Relaxed surfaces of Tl2InSe3 (Ibam)

Miller indices refer to the conventional cell with roughly a = 24.1 Å, b = 8.1 Å, c = 6.9 Å. A slab's termination, or an adsorbate's site, needn't be the most stable one. Unless it was free, the lattice is the bulk crystal's, which may come from another functional.

A (310) slab (8 In, 24 Se and 16 Tl atoms), relaxed in r2SCAN+rVV10 with the first 12 atoms held:
48
Lattice="6.9103 0 0 3.4551 17.0783 0 0 0 25.7857" pbc="T T F"
Se 3.455 2.844 12.018
Se 3.455 14.233 12.02
Se 6.91 8.537 12.105
Tl 1.728 -0.001 12.893
Tl 5.183 -0.001 12.893
Tl 1.728 5.692 12.893
Tl 5.183 5.692 12.893
Tl 5.183 11.385 12.893
Tl 8.638 11.385 12.893
Se 6.91 14.233 13.68
Se 6.91 2.848 13.768
Se 3.455 8.537 13.765
Tl 8.726 11.392 7.547
Tl 1.749 5.687 7.562
Tl 5.106 17.07 7.556
Se 7.123 8.554 8
Se 3.298 2.823 8.077
Se 3.461 14.237 8.072
In 5.099 2.847 9.941
Tl 5.292 8.537 9.902
Se 6.851 0.881 10.024
Se 6.864 4.807 10.009
Se 3.524 6.493 10.021
Se 3.537 10.589 10.024
Se 7.015 12.272 10.02
In 5.169 14.122 10.034
In 8.658 14.339 10.028
Se 6.812 16.187 10.027
In 1.671 2.839 10.129
Tl 1.814 8.545 10.177
Tl 5.096 14.225 15.609
In 1.784 2.852 15.656
Se 3.502 0.884 15.777
In 5.267 2.844 15.845
Se 3.515 4.811 15.762
Se 7.008 6.583 15.759
In 5.163 8.431 15.758
In 8.652 8.647 15.752
Se 6.806 10.497 15.766
Se 3.374 12.181 15.761
Se 3.386 16.277 15.764
Tl 8.529 14.232 15.884
Se 7.067 2.869 17.709
Se 3.45 8.533 17.714
Se 6.698 14.216 17.785
Tl 1.707 0.005 18.224
Tl 1.804 5.7 18.23
Tl 5.095 11.378 18.239

A (310) slab (8 In, 24 Se and 16 Tl atoms), relaxed in r2SCAN+rVV10 with the first 30 atoms held:
48
Lattice="6.9103 0 0 3.4551 17.0783 0 0 0 29.8181" pbc="T T F"
Tl 1.728 0.001 12.105
Tl 5.183 0.001 12.105
Tl 1.728 5.693 12.105
Tl 5.183 5.693 12.105
Tl 5.183 11.386 12.105
Tl 8.638 11.386 12.105
Se 3.455 8.542 12.893
Se 6.91 2.845 12.978
Se 6.91 14.235 12.98
Se 6.91 10.599 14.95
Se 3.455 12.259 14.95
Se 3.455 16.205 14.95
Se 3.455 0.876 14.953
In 1.728 2.847 14.952
In 5.183 2.847 14.952
Se 3.455 4.821 14.954
Se 6.91 6.481 14.953
Tl 1.728 8.54 14.952
Tl 5.183 8.54 14.952
In 5.183 14.233 14.951
In 8.638 14.233 14.951
Se 6.91 2.846 16.923
Se 6.91 14.235 16.925
Se 3.455 8.539 17.01
Tl 1.728 0.002 17.798
Tl 5.183 0.002 17.798
Tl 1.728 5.694 17.798
Tl 5.183 5.694 17.798
Tl 5.183 11.387 17.798
Tl 8.638 11.387 17.798
Se 3.455 3.044 7.402
Se 3.455 13.983 7.529
Tl 1.726 2.881 9.328
Tl 5.184 2.881 9.328
In 5.185 14.133 9.378
In 8.636 14.133 9.378
Se 6.91 0.838 9.465
Se 6.91 4.968 9.549
Se 6.91 12.129 9.547
Se 6.91 16.092 9.476
Se 3.455 2.988 11.508
Se 3.455 14.03 11.476
Se 3.455 2.88 18.49
Se 6.91 0.89 20.426
Se 6.91 4.856 20.422
In 1.727 2.871 20.561
In 5.184 2.871 20.561
Se 3.455 2.874 22.423

A (100) slab (4 In, 12 Se and 8 Tl atoms), relaxed in r2SCAN+rVV10:
24
Lattice="6.9103 0 0 0 8.0513 0 0 0 25.2413" pbc="T T F"
Se 3.455 2.608 7.245
Se 0 5.443 7.245
In 1.728 4.026 8.556
In 5.183 4.026 8.556
Tl 1.728 0 8.699
Tl 5.183 0 8.699
Se 0 2.602 9.986
Se 3.455 5.449 9.986
Se 3.455 1.437 11.142
Se 0 6.614 11.142
Tl 1.728 0 12.621
Tl 5.183 0 12.621
Tl 1.728 4.026 12.621
Tl 5.183 4.026 12.621
Se 0 1.437 14.099
Se 3.455 6.614 14.099
Se 3.455 2.602 15.255
Se 0 5.449 15.255
Tl 1.728 0 16.542
Tl 5.183 0 16.542
In 1.728 4.026 16.685
In 5.183 4.026 16.685
Se 0 2.608 17.996
Se 3.455 5.443 17.996
